Relaxed structures: Fm-3m ThO2(110) on P21/c LaTaO4(100)

2 cells of ThO2(110) on 1 of LaTaO4(100), with [001] along [010]; the film is strained by −0.5% and −1.3% in the plane and +1.0% along its normal. The learned potential PET-MAD placed the film on the substrate, for up to three pairs of terminations. DFT then relaxed up to 6 Å on each side of the interface, with the rest of the substrate held and the rest of the film rigid, and the same atoms of each slab alone.

The interface (12 La, 88 O, 12 Ta and 20 Th atoms), relaxed in r2SCAN+rVV10:
132
Lattice="5.5612 0 0 0 7.7989 0 0 0 53.76" pbc="T T F"
O 0.044 1.826 6.689
O 2.738 5.723 6.69
O 2.841 1.549 7.005
O 5.502 5.449 7.005
La 4.105 3.585 7.301
La 4.237 7.484 7.309
Ta 1.314 1.712 8.116
Ta 1.468 5.61 8.117
O 1.811 3.674 8.211
O 0.972 7.573 8.207
O 5.115 2.254 9.138
O 3.227 6.155 9.14
O 2.341 1.475 9.849
O 0.441 5.376 9.85
O 4.637 0.027 10.739
O 3.706 3.927 10.741
Ta 4.073 1.917 10.758
Ta 4.27 5.817 10.759
O 5.506 2.197 12.019
O 2.836 6.096 12.019
La 1.271 0.104 12.068
La 1.509 4.004 12.068
O 2.873 1.884 12.361
O 5.469 5.783 12.361
O 0.092 0.253 14.112
O 2.689 4.153 14.112
La 4.052 2.033 14.405
La 4.29 5.932 14.405
O 0.056 3.839 14.454
O 2.725 7.739 14.454
Ta 1.301 0.177 15.717
O 1.86 2.111 15.722
Ta 1.479 4.077 15.717
O 0.921 6.011 15.722
O 5.09 0.714 16.567
O 3.252 4.613 16.567
O 0.471 3.814 17.373
O 2.31 7.713 17.373
Ta 4.082 0.451 18.223
O 3.702 2.416 18.217
Ta 4.26 4.35 18.223
O 4.64 6.316 18.217
O 5.506 0.688 19.486
La 1.509 2.494 19.535
O 2.836 4.587 19.486
La 1.271 6.394 19.535
O 2.873 0.375 19.828
O 5.469 4.274 19.828
O 2.689 2.643 21.579
O 0.092 6.543 21.579
La 4.052 0.524 21.872
O 0.056 2.33 21.92
La 4.29 4.423 21.872
O 2.725 6.23 21.92
O 1.863 0.598 23.189
Ta 1.472 2.556 23.187
O 0.918 4.497 23.189
Ta 1.309 6.456 23.187
O 3.234 3.099 24.045
O 5.108 6.999 24.046
O 0.445 2.294 24.827
O 2.337 6.193 24.826
O 3.724 0.907 25.692
Ta 4.278 2.879 25.671
O 4.619 4.806 25.692
Ta 4.063 6.778 25.671
O 2.866 3.029 27.014
O 5.475 6.928 27.015
La 1.48 0.984 27.16
La 1.3 4.884 27.161
O 5.484 2.82 27.283
O 2.857 6.719 27.283
O 0.011 0.922 29.249
O 2.788 1.016 29.171
O 2.767 4.821 29.249
O 5.551 4.916 29.171
Th 4.169 2.926 29.253
Th 4.171 6.826 29.254
Th 1.381 0.968 31.187
O 2.781 2.899 31.229
O 5.547 2.936 31.183
Th 1.397 4.867 31.187
O 2.792 6.835 31.184
O 5.558 6.799 31.229
O 0.005 0.975 33.189
O 2.773 0.957 33.206
Th 4.166 2.916 33.206
O 0.004 4.857 33.207
O 2.772 4.874 33.188
Th 4.173 6.815 33.206
Th 1.388 0.965 35.188
O 2.786 2.914 35.188
O 5.551 2.915 35.19
Th 1.388 4.864 35.188
O 2.786 6.813 35.188
O 5.551 6.814 35.19
O 0.006 0.964 37.185
O 2.771 0.965 37.187
Th 4.169 2.915 37.185
O 0.006 4.864 37.185
O 2.771 4.865 37.187
Th 4.169 6.814 37.185
Th 1.388 0.965 39.182
O 2.786 2.914 39.182
O 5.551 2.915 39.184
Th 1.388 4.864 39.182
O 2.786 6.813 39.182
O 5.551 6.814 39.184
O 0.006 0.964 41.179
O 2.771 0.965 41.181
Th 4.169 2.915 41.179
O 0.006 4.864 41.179
O 2.771 4.865 41.181
Th 4.169 6.814 41.179
Th 1.39 0.967 43.151
O 2.787 2.915 43.171
O 5.554 2.914 43.168
Th 1.39 4.866 43.151
O 2.787 6.814 43.171
O 5.554 6.814 43.168
O 0.025 0.965 45.16
O 2.752 0.965 45.159
O 0.025 4.865 45.16
O 2.752 4.865 45.159
Th 4.173 2.915 45.279
Th 4.173 6.815 45.279
Th 1.393 0.963 46.976
Th 1.393 4.863 46.976
O 0.07 2.914 47.081
O 2.709 2.914 47.082
O 0.07 6.813 47.081
O 2.709 6.814 47.082

The strained slab of Fm-3m ThO2(110) alone (40 O and 20 Th atoms), relaxed in r2SCAN+rVV10:
60
Lattice="5.5612 0 0 0 7.7989 0 0 0 32" pbc="T T F"
O 2.848 0.958 7.086
O 5.486 0.958 7.086
O 2.848 4.857 7.086
O 5.486 4.857 7.086
Th 4.167 2.907 7.188
Th 4.167 6.807 7.188
Th 1.386 0.958 8.937
Th 1.386 4.857 8.937
O 2.796 2.907 9.02
O 5.537 2.907 9.02
O 2.796 6.807 9.02
O 5.537 6.807 9.02
O 0.001 0.958 11.012
O 2.771 0.958 11.011
Th 4.166 2.907 11.044
O 0.001 4.857 11.012
O 2.771 4.857 11.011
Th 4.166 6.807 11.044
Th 1.385 0.958 13.004
O 2.784 2.907 13.004
O 5.548 2.908 13.006
Th 1.385 4.857 13.004
O 2.784 6.806 13.004
O 5.548 6.807 13.006
O 0.003 0.957 15.001
O 2.768 0.958 15.003
Th 4.166 2.908 15.001
O 0.003 4.856 15.001
O 2.768 4.857 15.003
Th 4.166 6.807 15.001
Th 1.385 0.958 16.998
O 2.784 2.907 16.998
O 5.548 2.908 17
Th 1.385 4.857 16.998
O 2.784 6.806 16.998
O 5.548 6.807 17
O 0.003 0.957 18.995
O 2.768 0.958 18.997
Th 4.166 2.908 18.995
O 0.003 4.856 18.995
O 2.768 4.857 18.997
Th 4.166 6.807 18.995
Th 1.387 0.96 20.967
O 2.784 2.908 20.986
O 5.552 2.907 20.984
Th 1.387 4.859 20.967
O 2.784 6.807 20.986
O 5.552 6.807 20.984
O 0.022 0.958 22.976
O 2.749 0.958 22.975
O 0.022 4.858 22.976
O 2.749 4.858 22.975
Th 4.17 2.908 23.095
Th 4.17 6.808 23.095
Th 1.39 0.956 24.792
Th 1.39 4.856 24.792
O 0.068 2.906 24.896
O 2.706 2.907 24.898
O 0.068 6.806 24.896
O 2.706 6.807 24.898
